Relaxed structures: Fm-3m TiN(100) on I-4 ZnAl2Se4(100)

13 cells of TiN(100) on 2 of ZnAl2Se4(100), with [05-1] along [001]; the film is strained by +2.7% and +0.6% in the plane and −0.4% along its normal. The learned potential PET-MAD placed the film on the substrate, for up to three pairs of terminations. DFT then relaxed up to 6 Å on each side of the interface, with the rest of the substrate held and the rest of the film rigid, and the same atoms of each slab alone.

The strained slab of Fm-3m TiN(100) alone (78 N and 78 Ti atoms), relaxed in r2SCAN+rVV10:
156
Lattice="0 10.8518 0 -11.0858 0 0 0 0 24" pbc="T T F"
N -1.069 0.222 6.722
N -5.333 1.057 6.722
N -9.597 1.891 6.723
N -2.775 2.726 6.722
N -7.038 3.561 6.722
N -0.216 4.396 6.722
N -4.48 5.23 6.723
N -8.744 6.065 6.722
N -1.922 6.9 6.722
N -6.186 7.735 6.723
N -10.45 8.569 6.722
N -3.627 9.404 6.722
N -7.891 10.239 6.723
Ti -3.201 0.639 6.881
Ti -7.465 1.474 6.882
Ti -0.643 2.309 6.881
Ti -4.907 3.143 6.881
Ti -9.17 3.978 6.882
Ti -2.348 4.813 6.881
Ti -6.612 5.647 6.882
Ti -10.875 6.483 6.881
Ti -4.054 7.317 6.881
Ti -8.317 8.152 6.881
Ti -1.496 8.987 6.882
Ti -5.759 9.822 6.881
Ti -10.023 10.656 6.882
N -3.201 0.639 8.847
N -7.465 1.474 8.847
N -0.642 2.309 8.847
N -4.906 3.144 8.847
N -9.17 3.979 8.847
N -2.348 4.813 8.847
N -6.612 5.648 8.847
N -10.876 6.483 8.847
N -4.054 7.318 8.847
N -8.317 8.152 8.847
N -1.495 8.987 8.847
N -5.759 9.822 8.847
N -10.023 10.656 8.847
Ti -1.069 0.222 8.873
Ti -5.333 1.057 8.873
Ti -9.596 1.892 8.873
Ti -2.774 2.727 8.873
Ti -7.038 3.561 8.873
Ti -0.216 4.396 8.873
Ti -4.48 5.231 8.873
Ti -8.743 6.066 8.873
Ti -1.922 6.9 8.873
Ti -6.185 7.735 8.873
Ti -10.449 8.57 8.873
Ti -3.627 9.405 8.873
Ti -7.891 10.239 8.873
Ti -3.201 0.639 10.935
Ti -7.465 1.474 10.935
Ti -0.643 2.309 10.935
Ti -4.907 3.144 10.935
Ti -9.17 3.978 10.935
Ti -2.348 4.813 10.935
Ti -6.612 5.648 10.936
Ti -10.876 6.482 10.935
Ti -4.054 7.318 10.935
Ti -8.318 8.153 10.935
Ti -1.496 8.987 10.935
Ti -5.759 9.822 10.935
Ti -10.023 10.656 10.936
N -1.069 0.222 10.979
N -5.332 1.057 10.979
N -9.597 1.891 10.979
N -2.775 2.726 10.979
N -7.039 3.561 10.979
N -0.216 4.396 10.979
N -4.479 5.231 10.979
N -8.743 6.065 10.979
N -1.922 6.9 10.979
N -6.186 7.735 10.979
N -10.45 8.569 10.979
N -3.627 9.404 10.979
N -7.891 10.239 10.979
N -3.203 0.639 13.039
N -7.466 1.474 13.039
N -0.644 2.309 13.039
N -4.908 3.143 13.039
N -9.172 3.978 13.039
N -2.35 4.813 13.039
N -6.614 5.648 13.039
N -10.877 6.482 13.039
N -4.056 7.317 13.039
N -8.319 8.152 13.039
N -1.497 8.987 13.039
N -5.761 9.822 13.039
N -10.025 10.656 13.039
Ti -1.068 0.223 13.066
Ti -5.331 1.058 13.066
Ti -9.595 1.893 13.066
Ti -2.773 2.727 13.066
Ti -7.037 3.562 13.066
Ti -0.215 4.397 13.066
Ti -4.479 5.232 13.066
Ti -8.742 6.066 13.066
Ti -1.92 6.901 13.066
Ti -6.184 7.736 13.066
Ti -10.448 8.571 13.066
Ti -3.626 9.405 13.066
Ti -7.89 10.24 13.066
Ti -3.202 0.639 15.136
Ti -7.465 1.474 15.136
Ti -0.643 2.308 15.136
Ti -4.907 3.143 15.136
Ti -9.171 3.978 15.136
Ti -2.349 4.813 15.136
Ti -6.613 5.647 15.136
Ti -10.876 6.482 15.136
Ti -4.054 7.317 15.136
Ti -8.318 8.152 15.136
Ti -1.496 8.986 15.136
Ti -5.76 9.821 15.136
Ti -10.024 10.656 15.136
N -1.071 0.221 15.156
N -5.335 1.056 15.156
N -9.599 1.89 15.156
N -2.777 2.725 15.156
N -7.04 3.56 15.156
N -0.218 4.395 15.156
N -4.482 5.229 15.156
N -8.746 6.064 15.156
N -1.924 6.899 15.156
N -6.188 7.734 15.156
N -10.451 8.568 15.156
N -3.629 9.403 15.156
N -7.893 10.238 15.156
Ti -1.071 0.221 17.121
Ti -5.335 1.056 17.121
Ti -9.599 1.891 17.121
Ti -2.777 2.725 17.121
Ti -7.041 3.56 17.121
Ti -0.219 4.395 17.121
Ti -4.482 5.23 17.121
Ti -8.746 6.064 17.121
Ti -1.924 6.899 17.121
Ti -6.188 7.734 17.121
Ti -10.452 8.569 17.121
Ti -3.63 9.403 17.121
Ti -7.893 10.238 17.121
N -3.204 0.64 17.286
N -7.468 1.475 17.286
N -0.646 2.31 17.286
N -4.91 3.144 17.286
N -9.174 3.979 17.286
N -2.352 4.814 17.286
N -6.615 5.649 17.286
N -10.879 6.484 17.286
N -4.057 7.318 17.286
N -8.321 8.153 17.286
N -1.499 8.988 17.286
N -5.763 9.822 17.286
N -10.026 10.657 17.286
